Relaxed point defects in Cu2MgSiTeSe3 (Cm)

Each is one defect in a periodic cell, named by the atoms that it adds and removes. Nearby atoms may have rearranged, and its site needn't be the most stable one. Unless it was free, the lattice is the bulk crystal's, which may come from another functional.

One interstitial Mg atom (Cu12Mg7Se18Si6Te6, charge +2), relaxed in r2SCAN:
49
Lattice="4.0252 -8.1807 -5.5381 4.1959 -8.1807 5.5482 -8.2211 -8.1807 -0.01" pbc="T T T"
Se 1.949 -9.984 -4.269
Se -2.133 -14.031 -4.183
Mg -1.926 -16.638 -3.365
Mg 2.192 -12.235 -2.993
Si -2.174 -12.027 -2.934
Si 1.933 -8.128 -2.89
Se -0.026 -16.311 -1.534
Te 4.057 -8.247 -1.462
Mg -2.099 -14.409 -1.422
Se -3.943 -12.281 -1.432
Se 4.233 -12.259 -1.43
Te -0.143 -12.154 -1.396
Se 0.161 -8.167 -1.42
Te -0.186 -4.084 -1.385
Te -0.164 -20.416 -1.349
Te 3.87 -16.305 -1.333
Te -4.273 -8.168 -1.331
Cu 4.127 -18.476 -0.024
Cu -0.073 -18.222 -0.034
Cu 4.116 -14.161 0.024
Cu -4.062 -10.32 0.029
Cu -0.004 -6.217 -0.013
Cu -4.138 -6.013 0.032
Cu -0.065 -1.936 -0.026
Cu 0.036 -22.542 0.064
Cu -4.214 -14.356 0.107
Cu 0.036 -14.354 0.051
Cu 4.134 -10.34 0.054
Cu 0.021 -10.06 0.074
Se -6.184 -10.682 1.102
Se 2.033 -18.444 1.19
Se -2.063 -6.277 1.242
Se -2.064 -18.19 1.31
Se -2.067 -14.47 1.343
Se 6.176 -14.472 1.275
Se 2.051 -14.09 1.282
Se 2.069 -10.405 1.293
Se -2.055 -9.962 1.293
Se 1.996 -6.073 1.351
Mg -1.911 -20.445 2.617
Mg -1.901 -12.166 2.636
Si -2.101 -16.381 2.733
Mg 2.242 -16.28 2.652
Si 1.993 -12.25 2.689
Mg 2.191 -8.261 2.724
Si -2.114 -8.088 2.65
Si 2.023 -4.185 2.699
Se 0.184 -12.259 4.123
Se -3.893 -16.32 4.17

One interstitial Mg atom (Cu12Mg7Se18Si6Te6, charge +1, atomic moments summing to 0.6 μB), loosely relaxed in r2SCAN:
49
Lattice="4.0252 -8.1807 -5.5381 4.1959 -8.1807 5.5482 -8.2211 -8.1807 -0.01" pbc="T T T"
Se 1.923 -9.996 -4.254
Se -2.145 -14.256 -4.194
Mg -1.912 -16.691 -3.381
Si -2.173 -11.955 -3.095
Mg 2.167 -12.248 -2.958
Si 1.947 -8.142 -2.871
Se -0.024 -16.296 -1.546
Mg -2.094 -14.345 -1.517
Te 3.9 -16.281 -1.371
Se -3.931 -12.28 -1.42
Se 4.235 -12.265 -1.424
Te -0.143 -12.149 -1.394
Te 4.065 -8.253 -1.448
Se 0.186 -8.176 -1.382
Te -0.181 -4.087 -1.379
Te -0.155 -20.431 -1.315
Te -4.267 -8.188 -1.344
Cu -0.082 -18.193 -0.058
Cu 4.077 -18.44 -0.027
Cu 0.022 -14.34 0.041
Cu 4.104 -14.167 0.041
Cu -4.067 -10.332 0.03
Cu 0.006 -6.214 0.003
Cu -4.155 -6.04 0.032
Cu -0.087 -1.945 -0.002
Cu 0.022 -22.589 0.07
Cu -4.195 -14.317 0.069
Cu 4.133 -10.34 0.061
Cu -0.001 -10.084 0.095
Se -6.196 -10.728 1.106
Se 2.005 -18.182 1.169
Se -2.064 -6.278 1.236
Se -2.06 -18.217 1.315
Se -2.064 -14.485 1.333
Se 6.165 -14.483 1.294
Se 2.04 -14.058 1.295
Se 2.069 -10.4 1.301
Se -2.069 -9.978 1.318
Se 2.02 -6.075 1.349
Mg -1.869 -20.461 2.656
Si -2.089 -16.394 2.722
Mg 2.269 -16.183 2.706
Mg -1.899 -12.198 2.65
Si 1.988 -12.233 2.704
Mg 2.218 -8.256 2.696
Si -2.115 -8.086 2.652
Si 2.035 -4.203 2.715
Se -3.89 -16.352 4.153
Se 0.18 -12.255 4.153

One interstitial Si atom (Cu12Mg6Se18Si7Te6, charge +4), loosely relaxed in r2SCAN:
49
Lattice="4.0252 -8.1807 -5.5381 4.1959 -8.1807 5.5482 -8.2211 -8.1807 -0.01" pbc="T T T"
Se 1.962 -9.852 -4.353
Se -2.203 -14.124 -4.22
Mg 1.827 -11.999 -3.053
Mg -1.95 -16.372 -2.968
Si 1.881 -8.074 -2.867
Si -2.236 -12.273 -2.843
Se 4.154 -12.357 -1.713
Te 4.04 -16.489 -1.485
Se 0.09 -16.39 -1.378
Se -4.047 -12.257 -1.419
Se 0.12 -8.154 -1.378
Te 3.951 -8.241 -1.432
Te -0.154 -20.425 -1.32
Te -0.237 -12.31 -1.343
Te -4.221 -8.116 -1.332
Te -0.193 -4.102 -1.304
Cu -3.885 -14.278 -0.184
Cu -4.477 -5.872 -0.226
Cu 4.07 -14.281 -0.091
Cu -0.032 -10.138 -0.068
Cu -0.008 -1.901 -0.072
Cu -0.01 -18.298 0.043
Cu 0.013 -14.434 0.039
Cu -4.107 -10.289 -0.029
Cu -0.029 -22.571 0.055
Cu 0.018 -6.233 0.122
Cu 4.122 -18.714 0.204
Cu 4.094 -10.019 0.334
Se 6.112 -14.438 1.241
Se 2.019 -10.604 1.178
Se -6.167 -10.374 1.162
Se -2.07 -10.09 1.213
Se 2.025 -18.607 1.3
Se -2.038 -14.526 1.285
Se 2.065 -14.221 1.261
Se 2.128 -5.983 1.341
Se -2.021 -18.194 1.35
Se -2.044 -6.356 1.419
Mg 2.527 -8.468 2.462
Mg -1.939 -20.446 2.632
Mg 2.238 -16.406 2.648
Mg -1.936 -12.304 2.561
Si -6.026 -12.104 2.601
Si 0.036 -6.179 2.605
Si -2.04 -16.332 2.722
Si 2.052 -12.377 2.66
Si -2.216 -8.404 2.712
Se 0.183 -12.174 4.025
Se -3.854 -16.304 4.135

One interstitial Si atom (Cu12Mg6Se18Si7Te6, charge +2), loosely relaxed in r2SCAN:
49
Lattice="4.0252 -8.1807 -5.5381 4.1959 -8.1807 5.5482 -8.2211 -8.1807 -0.01" pbc="T T T"
Se -2.198 -14.149 -4.302
Se 1.963 -9.926 -4.338
Mg 2.128 -12.161 -3.124
Mg -2.048 -16.37 -2.988
Si -2.282 -12.319 -2.915
Si 1.91 -8.137 -2.872
Mg -2.007 -8.368 -2.842
Se 0.099 -16.447 -1.472
Te -0.213 -12.224 -1.458
Se 4.223 -12.242 -1.481
Te -0.17 -20.451 -1.411
Te 3.958 -16.452 -1.414
Se -4.043 -12.296 -1.446
Te -4.32 -8.163 -1.375
Se 0.11 -8.182 -1.434
Te 3.921 -8.181 -1.38
Te -0.18 -4.062 -1.366
Si 2.069 -14.203 -1.193
Cu -0.033 -22.602 -0.059
Cu -0.001 -14.447 -0.052
Cu -4.141 -10.337 -0.056
Cu -0.037 -18.349 0.003
Cu -4.112 -14.23 -0.015
Cu 4.12 -14.24 0.018
Cu 4.088 -10.317 0.006
Cu -0.026 -10.122 -0.008
Cu -0.009 -6.218 -0.024
Cu -4.16 -6.008 -0.01
Cu 0.025 -1.894 -0.027
Cu 4.096 -18.564 0.061
Se -2.084 -18.194 1.242
Se -2.044 -14.498 1.223
Se 2.023 -10.454 1.231
Se -6.174 -10.415 1.228
Se -2.096 -10.043 1.214
Se -2.082 -6.341 1.179
Se 2.037 -5.925 1.234
Se 2.018 -18.649 1.25
Se 6.166 -14.468 1.269
Se 2.039 -14.207 1.436
Mg 2.263 -8.169 2.489
Mg -1.921 -20.41 2.583
Si -2.101 -16.348 2.636
Mg -1.925 -12.269 2.55
Si -2.112 -8.201 2.585
Si 2.044 -4.085 2.621
Si 1.99 -12.199 2.729
Se -3.927 -16.35 4.035
Se 0.152 -12.263 4.093

One interstitial Si atom (Cu12Mg6Se18Si7Te6, charge +3, atomic moments summing to 0.7 μB), relaxed in r2SCAN:
49
Lattice="4.0252 -8.1807 -5.5381 4.1959 -8.1807 5.5482 -8.2211 -8.1807 -0.01" pbc="T T T"
Se 1.971 -9.897 -4.326
Se -2.204 -14.116 -4.25
Mg -1.982 -16.342 -2.955
Mg 1.909 -12.07 -3.024
Si -2.217 -12.272 -2.862
Si 1.875 -8.088 -2.869
Se -4.038 -12.264 -1.456
Se 4.202 -12.151 -1.546
Te 3.968 -16.541 -1.435
Se 0.076 -16.381 -1.391
Te -4.244 -8.167 -1.38
Te 3.924 -8.199 -1.407
Se 0.116 -8.147 -1.372
Te -0.132 -20.436 -1.329
Te -0.219 -12.289 -1.349
Te -0.176 -4.111 -1.308
Cu 4.067 -14.237 -0.211
Cu -3.937 -14.241 -0.123
Cu -4.305 -5.99 -0.1
Cu -0.051 -22.59 0.039
Cu 0 -18.303 0.028
Cu 0.039 -14.424 0.025
Cu -4.108 -10.321 -0.042
Cu -0.023 -10.127 -0.028
Cu 0.009 -1.921 -0.043
Cu 4.103 -10.196 0.148
Cu 4.132 -18.713 0.168
Cu 0.011 -6.227 0.183
Se 6.088 -14.458 1.229
Se 2.031 -10.543 1.23
Se -6.152 -10.362 1.196
Se -2.08 -10.092 1.228
Se 2.041 -18.6 1.295
Se -2.043 -18.209 1.3
Se -2.019 -14.53 1.27
Se 2.095 -14.188 1.251
Se -2.194 -6.374 1.303
Se 2.202 -5.938 1.313
Mg 2.424 -8.375 2.52
Mg -1.936 -20.45 2.599
Mg 2.244 -16.384 2.632
Mg -1.908 -12.312 2.571
Si -6.056 -12.111 2.636
Si -2.066 -16.354 2.685
Si 2.052 -12.355 2.672
Si -2.233 -8.34 2.671
Si 0.002 -6.12 2.66
Se -3.865 -16.331 4.122
Se 0.198 -12.263 4.061

Se in place of one Cu atom (Cu11Mg6Se19Si6Te6, charge +1), loosely relaxed in r2SCAN:
48
Lattice="4.0252 -8.1807 -5.5381 4.1959 -8.1807 5.5482 -8.2211 -8.1807 -0.01" pbc="T T T"
Se -1.924 -14.007 -4.257
Se 1.985 -10.079 -4.306
Mg -1.968 -16.367 -3.054
Mg 2.156 -12.334 -3.021
Si -2.1 -12.187 -2.828
Si 1.843 -8.314 -2.846
Se 0.102 -16.304 -1.496
Se 4.213 -12.248 -1.452
Te 3.941 -8.139 -1.485
Te -0.123 -20.351 -1.427
Te 3.958 -16.396 -1.428
Se -3.925 -12.271 -1.415
Te -0.079 -12.246 -1.367
Se 0.09 -8.298 -1.361
Te -4.283 -8.198 -1.397
Te -0.077 -4.083 -1.394
Cu 3.767 -14.215 -0.202
Cu 0.026 -18.218 -0.082
Cu 0.031 -6.251 -0.066
Cu -3.984 -6.029 -0.098
Cu 0.018 -1.921 -0.069
Cu 4.115 -18.493 0.015
Cu -0.079 -14.382 -0.002
Cu -4.156 -14.231 -0.034
Cu -4.12 -10.318 -0.013
Cu 4.133 -10.256 -0.047
Cu -0.033 -10.199 0.133
Se -0.373 -22.021 0.712
Se -2.024 -18.238 1.192
Se -2.109 -14.587 1.224
Se -2.002 -6.397 1.218
Se 2.063 -18.567 1.258
Se 1.939 -14.144 1.315
Se -6.153 -10.485 1.256
Se 2.107 -10.439 1.254
Se -2.115 -10.118 1.322
Se 2.05 -5.999 1.279
Se 5.546 -14.569 1.467
Mg -1.747 -20.453 2.527
Mg -1.729 -12.419 2.524
Si -2.099 -16.436 2.626
Mg 2.221 -16.376 2.631
Si -2.088 -8.222 2.645
Mg 2.294 -8.245 2.608
Si 1.968 -4.156 2.639
Si 2.094 -12.265 2.667
Se -3.844 -16.357 4.057
Se 0.278 -12.243 4.089

Se in place of one Mg atom (Cu12Mg5Se19Si6Te6, charge +2), loosely relaxed in r2SCAN:
48
Lattice="4.0252 -8.1807 -5.5381 4.1959 -8.1807 5.5482 -8.2211 -8.1807 -0.01" pbc="T T T"
Se -2.189 -13.975 -4.33
Se 1.96 -10.049 -4.31
Mg 2.127 -12.282 -2.961
Si 1.954 -8.189 -2.967
Se -1.843 -16.428 -2.94
Si -2.198 -12.198 -2.848
Te -0.149 -20.414 -1.395
Te 3.855 -16.349 -1.377
Se -4.019 -12.289 -1.443
Te -0.165 -12.281 -1.381
Se 4.221 -12.298 -1.439
Te -4.292 -8.177 -1.36
Se 0.249 -8.202 -1.41
Te 3.997 -8.177 -1.356
Te -0.139 -4.119 -1.397
Se 0.129 -16.351 -1.334
Cu 0.026 -22.564 -0.061
Cu -0.008 -1.979 -0.053
Cu 4.078 -18.481 -0.016
Cu -4.1 -14.246 0.005
Cu 4.106 -14.222 0.006
Cu -4.18 -10.349 -0.016
Cu 4.082 -10.308 -0.022
Cu -0.04 -10.137 -0.008
Cu -0.029 -6.26 -0.016
Cu -4.191 -5.996 -0.018
Cu -0.028 -18.291 0.059
Cu 0.015 -14.399 0.055
Se 6.187 -14.517 1.225
Se -6.224 -10.582 1.178
Se -2.104 -10.033 1.235
Se -2.094 -6.321 1.219
Se 2.049 -18.545 1.285
Se -2.094 -18.209 1.284
Se -2.058 -14.513 1.287
Se 2.068 -14.144 1.302
Se 2.033 -10.434 1.252
Se 2.035 -6.013 1.256
Mg -1.884 -20.466 2.559
Mg -1.87 -12.262 2.575
Si -2.105 -8.17 2.583
Mg 2.183 -8.231 2.621
Si -2.104 -16.362 2.684
Mg 2.254 -16.344 2.684
Si 2.031 -12.27 2.674
Si 2.014 -4.184 2.687
Se -3.926 -16.365 4.099
Se 0.209 -12.248 4.095

Se in place of one Mg atom (Cu12Mg5Se19Si6Te6, charge -2), loosely relaxed in r2SCAN:
48
Lattice="4.0252 -8.1807 -5.5381 4.1959 -8.1807 5.5482 -8.2211 -8.1807 -0.01" pbc="T T T"
Se -2.17 -14.16 -4.183
Se 1.898 -10.049 -4.228
Si -2.157 -12.289 -2.951
Mg 2.115 -12.339 -2.976
Si 1.605 -16.478 -2.776
Si 1.903 -8.182 -2.825
Se -0.842 -17.054 -2.629
Te 4.026 -8.201 -1.6
Te 3.971 -16.396 -1.525
Se -3.979 -12.308 -1.494
Se 4.238 -12.3 -1.508
Se 0.024 -8.148 -1.467
Te -0.188 -20.52 -1.376
Te -0.151 -12.188 -1.394
Te -4.26 -8.172 -1.432
Te -0.146 -4.068 -1.3
Se 0.628 -16.088 -0.661
Cu -0.598 -18.154 -0.479
Cu -4.197 -14.322 -0.145
Cu 4.069 -14.293 -0.089
Cu -4.034 -10.368 -0.089
Cu 4.064 -10.27 -0.139
Cu 4.052 -18.422 0.01
Cu 0.006 -10.051 0.008
Cu -4.226 -6.029 0.011
Cu 0.005 -22.579 0.104
Cu -0.137 -6.259 0.069
Cu -0.043 -1.923 0.08
Cu -0.126 -14.047 0.28
Se 1.996 -18.651 1.235
Se -6.126 -10.495 1.153
Se 2.086 -10.393 1.246
Se 2.019 -6.005 1.209
Se -2.179 -18.247 1.302
Se -2.202 -14.512 1.318
Se 6.091 -14.534 1.265
Se 2.085 -14.009 1.339
Se -2.03 -10.109 1.257
Se -2.203 -6.417 1.326
Mg 2.19 -16.392 2.442
Mg -1.885 -20.506 2.595
Mg -1.878 -12.285 2.617
Mg 2.264 -8.191 2.583
Si 2.036 -4.148 2.589
Si -2.125 -16.381 2.69
Si 2.047 -12.184 2.73
Se 0.215 -12.257 4.129
Se -3.915 -16.359 4.153

Se in place of one Mg atom (Cu12Mg5Se19Si6Te6, charge -4), loosely relaxed in r2SCAN:
48
Lattice="4.0252 -8.1807 -5.5381 4.1959 -8.1807 5.5482 -8.2211 -8.1807 -0.01" pbc="T T T"
Se -2.104 -14.297 -4.217
Se 1.888 -10.022 -4.214
Si -2.129 -12.426 -2.976
Mg 2.154 -12.292 -3.02
Si 1.527 -16.402 -2.762
Si 1.842 -8.157 -2.81
Se -0.949 -17.139 -2.093
Se -0.136 -8.152 -1.623
Te 4.019 -8.197 -1.637
Se -3.967 -12.346 -1.532
Se 4.255 -12.256 -1.503
Te -4.209 -8.177 -1.482
Te -0.163 -20.676 -1.398
Te 4.05 -16.328 -1.448
Te -0.133 -12.261 -1.431
Te -0.121 -3.969 -1.368
Se 0.602 -16.13 -0.278
Cu -4.232 -14.337 -0.164
Cu -0.274 -18.437 -0.135
Cu 4.104 -14.217 -0.073
Cu -4.091 -10.376 -0.112
Cu 4.035 -10.226 -0.125
Cu -0.092 -10.046 -0.121
Cu -0.106 -6.223 -0.135
Cu -4.156 -5.997 -0.066
Cu 4.061 -18.4 -0.001
Cu 0.034 -22.705 0.13
Cu 0.004 -1.956 0.202
Cu -0.19 -14.013 0.357
Se 1.984 -18.806 1.183
Se 2.026 -10.269 1.197
Se -2.079 -10.217 1.179
Se -2.095 -6.169 1.156
Se 1.979 -5.991 1.174
Se -2.205 -18.278 1.332
Se -2.283 -14.527 1.349
Se 6.118 -14.506 1.291
Se 2.093 -13.854 1.303
Se -6.087 -10.431 1.275
Mg 2.035 -16.378 2.108
Mg -1.868 -12.285 2.537
Mg -1.872 -20.493 2.585
Mg 2.261 -8.124 2.639
Si 2.048 -4.143 2.591
Si -2.109 -16.408 2.697
Si 2.051 -12.057 2.691
Se 0.208 -12.195 4.066
Se -3.892 -16.44 4.16

Se in place of one Mg atom (Cu12Mg5Se19Si6Te6, charge -1, atomic moments summing to 0.8 μB), loosely relaxed in r2SCAN:
48
Lattice="4.0252 -8.1807 -5.5381 4.1959 -8.1807 5.5482 -8.2211 -8.1807 -0.01" pbc="T T T"
Se -2.147 -14.186 -4.198
Se 1.903 -10.046 -4.239
Mg 2.119 -12.329 -2.984
Si -2.162 -12.305 -2.948
Si 1.681 -16.452 -2.788
Si 1.892 -8.19 -2.827
Se -0.893 -17.009 -2.616
Te 4.008 -8.205 -1.588
Te 3.979 -16.394 -1.507
Se -3.977 -12.32 -1.495
Se 4.227 -12.304 -1.49
Se 0.017 -8.163 -1.467
Te -0.2 -20.502 -1.364
Te -0.163 -12.187 -1.402
Te -4.256 -8.177 -1.424
Te -0.131 -4.062 -1.298
Se 0.605 -16.046 -0.71
Cu -0.556 -18.131 -0.51
Cu -4.197 -14.326 -0.145
Cu 4.058 -14.291 -0.076
Cu -4.058 -10.38 -0.093
Cu 4.065 -10.271 -0.123
Cu 4.051 -18.433 0.014
Cu -0.012 -10.058 0.019
Cu -0.128 -6.263 0.046
Cu -4.214 -6.016 -0.008
Cu 0.006 -22.589 0.126
Cu -0.021 -1.913 0.084
Cu -0.133 -14.026 0.304
Se 1.985 -18.67 1.212
Se -6.118 -10.515 1.187
Se 2.081 -10.406 1.242
Se 2.017 -6.015 1.205
Se -2.161 -18.239 1.295
Se -2.209 -14.502 1.322
Se 6.083 -14.538 1.267
Se 2.082 -14.023 1.35
Se -2.057 -10.101 1.261
Se -2.188 -6.408 1.311
Mg 2.191 -16.41 2.451
Mg -1.887 -20.51 2.591
Mg -1.866 -12.275 2.619
Mg 2.261 -8.205 2.572
Si 2.005 -4.182 2.603
Si -2.112 -16.372 2.691
Si 2.056 -12.186 2.732
Se -3.914 -16.349 4.141
Se 0.221 -12.251 4.129

Se in place of one Mg atom (Cu12Mg5Se19Si6Te6, charge -3, atomic moments summing to 0.7 μB), loosely relaxed in r2SCAN:
48
Lattice="4.0252 -8.1807 -5.5381 4.1959 -8.1807 5.5482 -8.2211 -8.1807 -0.01" pbc="T T T"
Se -2.2 -14.172 -4.291
Se 1.897 -10.049 -4.211
Mg 2.086 -12.334 -2.958
Si -2.131 -12.394 -2.927
Si 1.893 -8.178 -2.817
Se -0.757 -16.723 -2.697
Si 1.535 -16.427 -2.635
Te 4.04 -8.207 -1.622
Te 4.015 -16.392 -1.481
Se -3.958 -12.323 -1.469
Se 4.214 -12.321 -1.521
Te -4.204 -8.204 -1.467
Se -0.036 -8.171 -1.533
Te -0.256 -20.407 -1.417
Te -0.157 -12.282 -1.337
Te -0.154 -4.057 -1.32
Cu -0.736 -17.975 -0.657
Se 0.852 -16.276 -0.287
Cu 4.059 -10.282 -0.157
Cu -4.198 -14.34 -0.144
Cu 4.084 -14.288 -0.058
Cu -0.048 -22.476 0.037
Cu 4.07 -18.448 0.021
Cu -4.035 -10.358 -0.009
Cu -0.041 -10.063 -0.012
Cu -0.128 -6.283 0.034
Cu -4.165 -6.073 0.013
Cu -0.1 -1.917 0.049
Cu -0.122 -14.201 0.267
Se -6.215 -10.644 1.062
Se 2.079 -10.344 1.236
Se 2.013 -6.094 1.206
Se 2.05 -18.788 1.27
Se -2.181 -18.224 1.29
Se 6.1 -14.509 1.292
Se 2.099 -13.925 1.335
Se -2.028 -10.069 1.328
Se -2.206 -14.496 1.351
Se -2.152 -6.397 1.359
Mg 2.163 -16.405 2.216
Si 1.979 -4.175 2.52
Mg -1.863 -20.471 2.612
Mg -1.895 -12.253 2.649
Mg 2.284 -8.203 2.635
Si -2.107 -16.372 2.702
Si 2.056 -12.144 2.715
Se 0.23 -12.268 4.127
Se -3.891 -16.331 4.179

Se in place of one Si atom (Cu12Mg6Se19Si5Te6, charge +2), relaxed in r2SCAN:
48
Lattice="4.0252 -8.1807 -5.5381 4.1959 -8.1807 5.5482 -8.2211 -8.1807 -0.01" pbc="T T T"
Se -2.092 -14.166 -4.257
Se 1.973 -9.995 -4.318
Mg 2.148 -12.228 -3.016
Mg -1.965 -16.385 -2.871
Si -2.187 -12.315 -2.87
Si 1.925 -8.17 -2.901
Se 1.824 -16.344 -2.825
Se -4.029 -12.348 -1.489
Se 4.219 -12.263 -1.465
Se 0.125 -8.189 -1.472
Te -0.143 -20.443 -1.384
Te -0.136 -12.345 -1.385
Te -4.315 -8.197 -1.393
Te 3.915 -8.19 -1.384
Te -0.18 -4.027 -1.348
Te 3.948 -16.331 -1.224
Se -0.003 -16.387 -1.121
Cu -4.074 -10.412 -0.087
Cu 0.094 -10.184 -0.082
Cu 0.089 -6.19 -0.061
Cu -4.09 -6.008 -0.062
Cu 0.064 -22.582 -0.001
Cu 4.111 -18.518 0.019
Cu -4.139 -14.242 -0.016
Cu 4.137 -14.151 0.031
Cu 4.086 -10.332 -0.028
Cu 0.052 -1.906 0.029
Cu -0.067 -18.384 0.131
Cu -0.019 -14.386 0.134
Se -1.991 -10.197 0.984
Se -1.988 -6.165 1.014
Se 6.197 -14.517 1.22
Se 2.062 -18.641 1.307
Se -2.145 -18.239 1.291
Se -2.118 -14.541 1.253
Se 2.076 -14.103 1.322
Se -6.108 -10.403 1.259
Se 2.076 -10.414 1.287
Se 2.066 -5.931 1.29
Mg -1.924 -12.282 2.504
Mg -1.922 -20.494 2.563
Mg 2.184 -16.38 2.611
Mg 2.194 -8.168 2.609
Si -2.135 -16.367 2.675
Si 1.985 -12.253 2.695
Si 2.029 -4.065 2.673
Se -3.931 -16.35 4.109
Se 0.14 -12.244 4.064

Se in place of one Si atom (Cu12Mg6Se19Si5Te6, charge +1, atomic moments summing to 0.8 μB), loosely relaxed in r2SCAN:
48
Lattice="4.0252 -8.1807 -5.5381 4.1959 -8.1807 5.5482 -8.2211 -8.1807 -0.01" pbc="T T T"
Se -2.097 -14.167 -4.268
Se 1.977 -9.998 -4.307
Mg 2.159 -12.231 -3.018
Mg -1.955 -16.384 -2.887
Si -2.174 -12.323 -2.873
Si 1.935 -8.172 -2.896
Se 1.818 -16.345 -2.835
Se -4.018 -12.352 -1.493
Se 4.218 -12.265 -1.456
Se 0.127 -8.194 -1.477
Te -0.142 -20.439 -1.381
Te -0.121 -12.354 -1.41
Te -4.306 -8.192 -1.391
Te 3.933 -8.195 -1.39
Te -0.158 -4.023 -1.376
Te 3.944 -16.326 -1.221
Se -0.023 -16.384 -1.134
Cu -4.087 -10.41 -0.093
Cu 0.076 -10.193 -0.099
Cu 0.081 -6.191 -0.089
Cu -4.088 -5.993 -0.071
Cu 0.057 -22.582 0.001
Cu 4.109 -18.516 0.03
Cu -4.148 -14.247 -0.015
Cu 4.084 -10.332 -0.016
Cu 0.052 -1.91 0.034
Cu -0.062 -18.379 0.131
Cu -0.024 -14.385 0.137
Cu 4.13 -14.147 0.052
Se -2.003 -10.243 0.993
Se -1.988 -6.129 1.017
Se 6.197 -14.515 1.24
Se 2.057 -18.642 1.312
Se -2.139 -18.236 1.303
Se -2.123 -14.544 1.269
Se 2.062 -14.097 1.332
Se -6.111 -10.413 1.263
Se 2.06 -10.399 1.28
Se 2.054 -5.936 1.292
Mg -1.92 -12.294 2.515
Mg -1.905 -20.485 2.558
Mg 2.188 -16.379 2.61
Mg 2.182 -8.168 2.619
Si -2.133 -16.371 2.684
Si 1.996 -12.236 2.691
Si 2.029 -4.075 2.68
Se -3.936 -16.353 4.111
Se 0.149 -12.23 4.061

Te in place of one Cu atom (Cu11Mg6Se18Si6Te7, charge +3), loosely relaxed in r2SCAN:
48
Lattice="4.0252 -8.1807 -5.5381 4.1959 -8.1807 5.5482 -8.2211 -8.1807 -0.01" pbc="T T T"
Se 1.928 -10.006 -4.273
Se -1.918 -13.983 -4.097
Mg 2.131 -12.286 -2.995
Mg -1.957 -16.353 -2.902
Si -2.125 -12.097 -2.778
Si 1.856 -8.247 -2.777
Se 4.207 -12.288 -1.461
Te -0.145 -20.436 -1.375
Se 0.132 -16.381 -1.417
Te 3.949 -16.344 -1.405
Se -3.97 -12.21 -1.432
Se 0.073 -8.204 -1.352
Te 3.925 -8.138 -1.386
Te -0.101 -12.233 -1.327
Te -4.478 -8.122 -1.311
Te -0.164 -4.082 -1.298
Cu -4.05 -14.171 -0.07
Cu 4.17 -10.318 -0.096
Cu 4.1 -18.469 -0.008
Cu 0.137 -18.311 -0.007
Cu 0.066 -14.415 -0.019
Cu 3.986 -14.207 -0.025
Cu -4.115 -10.276 -0.018
Cu -4.036 -5.932 -0.025
Te 0.021 -23.281 0.111
Cu -0.023 -10.125 0.121
Cu 0.04 -6.25 0.065
Cu 0.009 -1.817 0.063
Se -1.989 -18.247 1.13
Se -2.038 -14.519 1.191
Se 2.106 -10.52 1.16
Se -2.047 -6.352 1.246
Se 2.124 -5.86 1.205
Se 2.119 -18.479 1.342
Se -6.131 -10.4 1.298
Se -2.105 -10.034 1.286
Se 5.922 -14.479 1.403
Se 2.047 -14.143 1.363
Mg 1.877 -8.194 2.218
Si -2.07 -16.405 2.485
Mg -1.852 -12.306 2.537
Mg -1.879 -20.312 2.671
Si 2.018 -12.244 2.689
Si -2.105 -8.182 2.672
Si 1.98 -4.093 2.671
Mg 2.099 -16.315 2.769
Se 4.107 -8.612 3.593
Se 0.194 -12.214 4.086

Te in place of one Cu atom (Cu11Mg6Se18Si6Te7, charge +1), relaxed in r2SCAN:
48
Lattice="4.0252 -8.1807 -5.5381 4.1959 -8.1807 5.5482 -8.2211 -8.1807 -0.01" pbc="T T T"
Se 1.969 -10.072 -4.295
Se -1.793 -14.006 -4.197
Mg -1.942 -16.376 -3.012
Mg 2.163 -12.323 -3.016
Si -2.075 -12.164 -2.8
Si 1.781 -8.319 -2.824
Te -0.081 -20.329 -1.523
Se 0.124 -16.312 -1.47
Se 4.228 -12.234 -1.463
Te 3.916 -8.119 -1.503
Te 3.972 -16.383 -1.434
Se -3.911 -12.246 -1.396
Te -4.293 -8.19 -1.421
Te -0.112 -4.088 -1.358
Te -0.057 -12.24 -1.346
Se 0.061 -8.326 -1.306
Cu 3.73 -14.193 -0.231
Cu -3.937 -6.018 -0.153
Cu 0.047 -18.243 -0.085
Cu -4.168 -14.216 -0.052
Cu 4.153 -10.24 -0.069
Cu 0.017 -6.266 -0.052
Cu 4.114 -18.48 0.008
Cu -0.09 -14.381 -0.003
Cu -4.118 -10.287 -0.015
Cu 0.01 -1.922 -0.034
Cu -0.031 -10.221 0.175
Te -0.328 -22.156 0.749
Se -2.005 -18.27 1.168
Se -2.123 -14.611 1.195
Se -6.153 -10.456 1.249
Se 2.126 -10.446 1.241
Se -2.005 -6.386 1.234
Se 2.074 -18.566 1.265
Se 1.916 -14.138 1.314
Se -2.121 -10.099 1.322
Se 2.047 -5.987 1.26
Se 5.385 -14.577 1.569
Mg -1.692 -12.423 2.442
Mg -1.793 -20.432 2.605
Si -2.096 -16.461 2.586
Mg 2.23 -16.366 2.635
Mg 2.278 -8.241 2.563
Si 1.972 -4.141 2.613
Si 2.091 -12.261 2.664
Si -2.083 -8.213 2.654
Se -3.853 -16.431 3.989
Se 0.263 -12.22 4.067
